Relaxed structures: Si/Si0.09375Ge0.90625 on Si0.6875Ge0.3125(001)

Each layer is strained to the substrate's lattice, and an alloy is one quasirandom cell.

Bulk Si0.09375Ge0.90625, strained in its (001) plane (29 Ge and 3 Si atoms), relaxed in r2SCAN+rVV10:
32
Lattice="7.7782 0 0 0 7.7782 0 0 0 11.4437" pbc="T T T"
Si 0.02 0.004 0.743
Ge 3.868 0.003 0.743
Ge 3.894 3.886 0.72
Ge 7.774 3.886 0.72
Si 1.92 0.001 2.123
Ge 5.86 0.026 2.147
Ge 1.944 3.89 2.145
Ge 5.834 3.862 2.169
Ge 1.94 1.914 3.547
Ge 1.94 5.865 3.547
Si 5.837 1.939 3.571
Ge 5.837 5.837 3.572
Ge 3.91 1.936 4.972
Ge 7.756 1.941 4.977
Ge 0.004 5.837 5.002
Ge 3.883 5.842 4.996
Ge 3.892 0.005 6.432
Ge 7.775 0.005 6.431
Ge 0.001 3.884 6.425
Ge 3.888 3.884 6.426
Ge 1.944 0.005 7.863
Ge 5.834 0 7.866
Ge 1.94 3.884 7.868
Ge 5.838 3.889 7.872
Ge 1.94 1.941 9.305
Ge 5.839 1.936 9.309
Ge 1.94 5.837 9.304
Ge 5.839 5.842 9.308
Ge 3.886 1.94 10.734
Ge 3.891 5.838 10.738
Ge 0.004 1.914 10.758
Ge -0.001 5.865 10.763

A superlattice of the two layers (42 Ge and 54 Si atoms), relaxed in r2SCAN:
96
Lattice="7.7782 0 0 0 7.7782 0 0 0 33.304" pbc="T T T"
Si 3.892 0.005 0.684
Si 7.774 0.005 0.686
Si 0.002 3.883 0.675
Si 3.887 3.883 0.664
Si 1.945 0.006 2.016
Si 5.833 0.001 2.023
Si 1.947 3.883 2.01
Si 5.831 3.889 2.008
Si 1.945 1.946 3.365
Si 5.833 1.947 3.362
Si 1.945 5.832 3.354
Si 5.833 5.831 3.361
Si -0.001 1.946 4.707
Si 3.889 1.946 4.709
Si 0.001 5.832 4.704
Si 3.888 5.833 4.705
Si 0 -0.001 6.051
Si 3.889 -0.001 6.051
Si 0 3.89 6.052
Si 3.888 3.89 6.053
Si 1.945 0 7.398
Si 5.833 0 7.397
Si 1.944 3.889 7.398
Si 5.833 3.89 7.397
Si 1.945 1.945 8.744
Si 5.833 1.945 8.743
Si 1.945 5.833 8.743
Si 5.833 5.833 8.743
Si 0 1.946 10.088
Si 3.889 1.947 10.09
Si 0 5.832 10.087
Si 3.89 5.831 10.09
Si 0.001 -0.001 11.43
Si 3.889 -0.001 11.432
Si 3.891 3.89 11.442
Si 7.777 3.89 11.436
Si 5.835 0 12.773
Si 1.941 3.891 12.784
Si 5.837 3.889 12.79
Si 1.944 7.776 12.776
Si 1.94 1.94 14.121
Si 5.839 1.934 14.128
Si 1.94 5.838 14.131
Si 5.839 5.844 14.129
Si 0.004 1.916 15.472
Si 3.886 1.938 15.451
Si 3.891 5.84 15.46
Si 7.777 5.862 15.482
Ge 3.894 3.885 16.83
Ge 7.774 3.885 16.832
Si 0.02 0.005 16.857
Ge 3.867 0.005 16.856
Si 1.919 0.002 18.241
Ge 5.861 0.027 18.265
Ge 1.945 3.889 18.264
Ge 5.834 3.861 18.288
Ge 1.94 1.913 19.669
Si 5.837 1.938 19.693
Ge 5.837 5.839 19.693
Ge 1.94 5.867 19.668
Ge 3.911 1.937 21.098
Ge 7.755 1.941 21.103
Ge 0.004 5.837 21.126
Ge 3.884 5.84 21.122
Ge 3.892 0.005 22.561
Ge 7.775 0.005 22.561
Ge 0.001 3.884 22.556
Ge 3.888 3.884 22.557
Ge 1.944 0.005 23.998
Ge 5.834 0 24.003
Ge 1.94 3.885 24.004
Ge 5.838 3.889 24.009
Ge 1.94 1.941 25.446
Ge 1.94 5.838 25.445
Ge 5.839 1.936 25.451
Ge 5.839 5.842 25.45
Ge 0.004 1.913 26.903
Ge 3.886 1.939 26.879
Ge 3.89 5.839 26.884
Ge 0 5.866 26.908
Si 0.021 0.004 28.334
Ge 3.867 0.003 28.336
Ge 3.894 3.886 28.313
Ge 7.774 3.886 28.313
Si 1.918 0.001 29.717
Ge 5.861 0.027 29.74
Ge 1.944 3.889 29.742
Ge 5.834 3.861 29.766
Ge 1.939 1.912 31.144
Ge 1.939 5.867 31.145
Si 5.838 1.937 31.168
Ge 5.838 5.839 31.169
Ge 3.911 1.933 32.573
Ge 7.755 1.939 32.583
Ge 0.004 5.839 32.609
Ge 3.884 5.845 32.599
